Relaxed surfaces of Zr3O (R-3c)

Miller indices refer to the conventional cell with roughly a = 5.6 Å, c = 15.5 Å. A slab's termination, or an adsorbate's site, needn't be the most stable one. Unless it was free, the lattice is the bulk crystal's, which may come from another functional.

A (11-23) slab (20 O and 60 Zr atoms), relaxed in PBEsol:
80
Lattice="9.6863 0 0 -3.2288 11.7199 0 0 0 27.2866" pbc="T T F"
O 6.486 5.003 7.78
O 0.097 2.662 8.536
Zr 6.647 6.916 8.517
Zr 1.701 1.15 8.643
O -1.562 8.573 8.583
Zr 4.925 1.078 8.658
Zr 8.173 1.076 8.652
Zr 0.039 7.009 8.677
Zr 3.282 6.969 8.713
Zr 8.12 4.177 8.77
Zr 1.556 4.263 9.011
Zr 4.927 4.304 8.953
Zr -0.062 10.145 9.007
Zr 3.225 10.137 8.996
Zr 6.522 10.152 9.108
O 3.264 0.409 9.975
O 1.608 6.246 9.983
Zr -0.012 2.384 10.935
Zr 6.501 2.467 10.948
Zr 3.305 2.424 10.968
Zr -1.618 8.293 10.974
Zr 1.652 8.288 10.97
Zr 4.827 8.288 10.985
O 4.855 4.019 11.175
O 3.243 9.872 11.204
Zr 3.206 5.54 11.377
Zr 0.007 5.558 11.396
Zr 6.418 5.617 11.416
Zr 1.62 11.418 11.373
Zr -1.533 11.471 11.416
Zr 4.791 11.458 11.428
O 8.079 1.755 12.422
O 6.452 7.602 12.414
Zr 4.824 3.745 13.41
Zr 8.124 3.749 13.411
Zr 3.201 9.591 13.425
Zr 6.502 9.616 13.381
Zr 1.613 3.782 13.478
Zr -0.003 9.645 13.488
O 0 5.337 13.643
O -1.614 11.197 13.643
Zr 0.003 1.029 13.799
Zr -1.613 6.892 13.809
Zr 3.185 1.058 13.906
Zr 6.486 1.083 13.861
Zr 1.562 6.925 13.875
Zr 4.862 6.929 13.877
O 3.234 3.072 14.873
O 1.607 8.919 14.865
Zr -0.007 5.116 15.89
Zr 3.268 5.057 15.871
Zr 6.48 5.134 15.91
Zr -1.696 10.923 15.871
Zr 1.667 10.936 15.859
Zr 4.837 10.976 15.913
O 6.443 0.802 16.082
O 4.831 6.655 16.112
Zr 1.618 2.381 16.313
Zr 4.86 2.386 16.302
Zr 8.035 2.386 16.317
Zr 3.185 8.207 16.338
Zr 6.381 8.25 16.319
Zr 0.012 8.29 16.351
O 8.078 4.428 17.304
O 6.423 10.265 17.312
Zr 3.164 0.522 18.179
Zr 0.062 0.529 18.279
Zr 6.462 0.537 18.291
Zr -1.556 6.411 18.276
Zr 4.759 6.37 18.334
Zr 1.566 6.497 18.517
Zr -0.039 3.665 18.609
Zr 6.404 3.705 18.573
Zr -1.701 9.524 18.643
Zr 1.514 9.598 18.634
Zr 4.761 9.596 18.628
O 1.562 2.101 18.704
Zr 3.039 3.758 18.769
O -0.097 8.012 18.751
O 3.2 5.671 19.506

A (11-23) slab (10 O and 30 Zr atoms), relaxed in PBEsol with the first 16 atoms held:
40
Lattice="6.0783 0 0 2.5727 9.3384 0 0 0 26.2817" pbc="T T F"
O 6.545 8.244 11.41
Zr 3.739 5.629 12.415
Zr 4.616 8.814 12.415
Zr 2.861 2.561 12.472
O 0.933 1.417 12.638
Zr 5.083 0.274 12.805
Zr 5.901 3.359 12.862
Zr 6.778 6.544 12.862
O 3.972 3.929 13.867
Zr 1.166 1.314 14.872
Zr 2.044 4.499 14.872
Zr 2.861 7.584 14.929
O 7.011 6.441 15.096
Zr 4.205 2.229 15.319
Zr 5.083 5.298 15.263
Zr 5.901 8.383 15.319
O 3.507 0.722 7.563
Zr 5.414 1.857 7.646
Zr 6.313 4.955 7.593
Zr 7.137 8.071 7.675
Zr 2.374 2.606 7.986
Zr 3.222 5.801 7.973
Zr 4.111 8.967 8.047
O 6.542 3.21 8.95
Zr 4.594 3.792 9.936
Zr 3.756 0.599 9.953
Zr 5.458 6.858 9.995
O 3.494 5.744 10.18
Zr 1.567 4.586 10.324
Zr 0.708 1.538 10.406
Zr 2.397 7.674 10.422
O 3.95 8.954 16.311
Zr 5.565 0.217 17.273
Zr 7.24 6.301 17.333
Zr 6.288 3.275 17.506
Zr 2.511 0.925 17.618
Zr 4.189 7.127 17.551
O 4.418 2.047 17.712
Zr 3.177 3.911 17.736
O 1.409 4.632 18.522

A (0001) slab (6 O and 18 Zr atoms), relaxed in PBEsol with the first 8 atoms held:
24
Lattice="5.5924 0 0 -2.7962 4.8431 0 0 0 29.162" pbc="T T F"
Zr 1.843 0.037 12.65
Zr 4.639 1.577 12.65
Zr 1.907 3.229 12.65
O 2.796 1.614 13.937
Zr 3.685 0 15.225
Zr 0.954 1.652 15.225
Zr -1.843 3.191 15.225
O 0 3.229 16.512
Zr -0.936 1.637 7.573
Zr 1.847 3.214 7.573
Zr -0.91 4.835 7.573
O 0 3.229 8.818
Zr 0.883 1.606 10.052
Zr -1.847 3.275 10.052
Zr 0.964 4.805 10.052
O 0 0 11.35
Zr -0.896 1.616 17.809
Zr 1.845 3.26 17.809
Zr -0.949 4.811 17.809
O 0 0 19.052
Zr 3.734 0.069 20.328
Zr 0.989 1.575 20.328
Zr 3.665 3.199 20.328
O 2.796 1.614 21.328

A (01-12) slab (12 O and 36 Zr atoms), relaxed in PBEsol:
48
Lattice="6.0783 0 0 0 11.1847 0 0 0 27.31" pbc="T T F"
Zr 0.163 1.095 7.764
Zr 3.218 1.76 7.782
Zr 5.372 9.49 8.936
Zr 2.325 10.297 8.947
Zr 5.37 3.696 9.022
Zr 2.342 4.525 9.027
O 3.468 8.438 9.333
O 0.435 5.55 9.41
O 0.432 0.029 9.633
O 3.481 2.793 9.695
Zr 4.555 6.596 9.971
Zr 1.51 7.414 10.016
Zr 1.528 1.863 10.336
Zr 4.557 0.929 10.36
Zr 3.697 9.243 11.518
Zr 0.637 4.713 11.616
Zr 0.732 10.294 11.614
Zr 3.754 3.701 11.706
Zr 2.849 6.52 12.874
Zr 5.89 7.404 12.925
Zr 2.866 0.976 13.114
Zr 5.898 1.877 13.08
O 3.969 8.364 13.556
O 0.933 0 13.655
O 0.933 5.592 13.655
O 3.975 2.821 13.754
Zr 2.046 9.308 14.23
Zr 5.078 10.209 14.196
Zr 2.054 3.781 14.385
Zr 5.096 4.665 14.436
Zr 4.19 7.484 15.604
Zr 1.134 0.891 15.696
Zr 1.229 6.472 15.694
Zr 4.247 1.942 15.792
Zr 0.338 9.322 16.974
Zr 3.388 10.255 16.95
Zr 0.356 3.77 17.294
Zr 3.389 4.589 17.339
O 4.463 8.392 17.615
O 1.433 11.156 17.677
O 1.431 5.634 17.9
O 4.476 2.747 17.977
Zr 5.602 6.66 18.283
Zr 2.574 7.489 18.288
Zr 5.619 0.887 18.363
Zr 2.572 1.695 18.374
Zr 4.726 9.425 19.529
Zr 1.703 10.09 19.546

A (10-10) slab (14 O and 42 Zr atoms), relaxed in PBEsol:
56
Lattice="5.5924 0 0 0 15.4494 0 0 0 24.761" pbc="T T F"
O 2.777 2.592 7.61
O 2.815 10.316 7.61
Zr 4.436 1.328 7.651
Zr 1.074 3.854 7.705
Zr 4.582 6.409 7.669
Zr 1.156 9.053 7.651
Zr 4.518 11.578 7.705
Zr 1.011 14.133 7.669
Zr 1.738 1.273 9.064
O 0.115 7.714 9.063
Zr 3.855 8.997 9.064
O 5.477 15.438 9.063
Zr 3.731 3.868 9.157
Zr 1.964 6.442 9.204
Zr 1.862 11.592 9.157
Zr 3.629 14.166 9.204
Zr 4.654 1.325 10.743
Zr 4.734 6.439 10.724
Zr 0.938 9.049 10.743
Zr 0.859 14.164 10.724
Zr 1.023 3.877 10.832
O 2.868 5.157 10.793
Zr 4.569 11.602 10.832
O 2.725 12.881 10.793
Zr 1.802 1.262 12.39
O 0 2.575 12.38
Zr 3.79 3.888 12.371
Zr 1.974 6.437 12.38
Zr 3.79 8.986 12.39
O 0 10.3 12.38
Zr 1.802 11.613 12.371
Zr 3.619 14.162 12.38
Zr 4.569 1.273 13.929
Zr 1.023 8.997 13.929
Zr 0.938 3.825 14.018
Zr 4.734 6.435 14.037
O 2.868 7.718 13.967
Zr 4.654 11.55 14.018
Zr 0.859 14.16 14.037
O 2.725 15.443 13.967
Zr 1.862 1.282 15.604
Zr 1.964 6.433 15.557
Zr 3.731 9.007 15.604
Zr 3.629 14.158 15.557
Zr 3.855 3.877 15.697
O 0.115 5.161 15.698
Zr 1.738 11.602 15.697
O 5.477 12.886 15.698
Zr 4.518 1.296 17.056
Zr 1.156 3.822 17.11
Zr 4.582 6.466 17.092
Zr 1.074 9.021 17.056
Zr 4.436 11.547 17.11
Zr 1.011 14.191 17.092
O 2.815 2.558 17.151
O 2.777 10.283 17.151

A (11-20) slab (16 O and 48 Zr atoms), relaxed in PBEsol:
64
Lattice="8.2595 0 0 -1.3732 12.0788 0 0 0 26.1847" pbc="T T F"
O 8.151 0.194 7.702
O 2.865 11.884 7.702
Zr 6.195 0 8.383
Zr 0.44 1.954 8.548
Zr 2.977 4.086 8.526
Zr -0.22 7.992 8.526
Zr 2.317 10.125 8.548
Zr 5.508 6.039 8.667
Zr 3.406 1.086 9.211
Zr -0.649 10.993 9.211
Zr 0.118 5.047 9.432
Zr 2.639 7.031 9.432
Zr 5.856 3.018 9.471
Zr 5.16 9.061 9.471
O 3.767 3.047 10.293
O 7.911 3.018 10.304
O -1.01 9.031 10.293
O 3.106 9.061 10.304
Zr 1.713 3.039 11.204
Zr 1.044 9.039 11.204
Zr 7.492 1.029 11.261
Zr 4.211 4.998 11.295
Zr 6.805 7.081 11.295
Zr 3.524 11.05 11.261
Zr 2.065 0 12.11
Zr 4.544 1.983 12.105
Zr 6.473 10.096 12.105
Zr 7.129 4.072 12.151
Zr 1.378 6.039 12.22
Zr 3.887 8.007 12.151
O 4.118 0.008 13.069
O 3.455 6.032 13.116
O 7.561 6.047 13.116
O -1.362 12.071 13.069
Zr 6.195 0 13.965
Zr 0.444 1.967 14.034
Zr 2.313 10.112 14.034
Zr 3.029 4.056 14.08
Zr 5.508 6.039 14.075
Zr -0.273 8.022 14.08
Zr 3.362 1.042 14.89
Zr 0.081 5.011 14.924
Zr 2.676 7.068 14.924
Zr -0.605 11.037 14.89
Zr 5.86 3 14.981
Zr 5.156 9.079 14.981
O -0.338 3.021 15.881
O 3.806 2.992 15.892
O 3.094 9.058 15.881
O 7.21 9.087 15.892
Zr 1.717 3.022 16.714
Zr 1.039 9.057 16.714
Zr 7.455 0.992 16.753
Zr 3.561 11.087 16.753
Zr 4.167 4.953 16.974
Zr 6.849 7.126 16.974
Zr 2.065 0 17.518
Zr 7.133 4.086 17.637
Zr 3.883 7.993 17.637
Zr 4.596 1.953 17.658
Zr 6.42 10.126 17.658
Zr 1.378 6.039 17.802
O -0.578 5.845 18.483
O 3.335 6.234 18.483

A (11-26) slab (12 O and 36 Zr atoms), relaxed in PBEsol:
48
Lattice="8.2595 0 0 -3.7865 8.9155 0 0 0 25.1605" pbc="T T F"
O 4.516 3.703 7.708
Zr 2.33 4.387 7.655
Zr 1.093 7.491 7.69
Zr 3.723 1.602 7.794
O 0.372 3.664 7.943
Zr 6.615 2.968 8.091
Zr 5.155 5.728 8.261
Zr 3.817 8.773 8.304
Zr 1.097 2.232 9.422
Zr -0.189 5.231 9.381
Zr -1.416 8.148 9.442
O 4.756 7.306 9.707
O 0.625 7.297 9.81
Zr 4.086 3.472 10.04
Zr 2.692 6.434 10.035
Zr 5.225 0.45 10.076
Zr 6.893 2.868 11.328
Zr 5.546 5.948 11.339
Zr 4.38 8.863 11.295
O 0.697 2.041 11.613
O 4.842 2.066 11.615
Zr 2.766 1.244 11.902
Zr 1.461 4.135 11.973
Zr 0.243 7.093 11.962
Zr 5.603 0.652 13.199
Zr 4.385 3.61 13.187
Zr 3.08 6.501 13.258
O 1.005 5.679 13.545
O 5.15 5.704 13.548
Zr 0.3 1.796 13.821
Zr -1.047 4.877 13.833
Zr -2.32 7.797 13.865
Zr 3.154 1.311 15.126
Zr 1.76 4.273 15.121
Zr 0.621 7.295 15.084
O 5.221 0.448 15.351
O 1.091 0.439 15.454
Zr 4.749 5.512 15.738
Zr 3.475 8.512 15.719
Zr 6.036 2.514 15.78
Zr 0.691 2.017 16.9
Zr -1.757 7.888 16.857
Zr -0.769 4.777 17.07
O 5.474 4.081 17.217
Zr 2.123 6.143 17.366
Zr 4.753 0.254 17.47
Zr 3.516 3.358 17.505
O 1.33 4.042 17.452
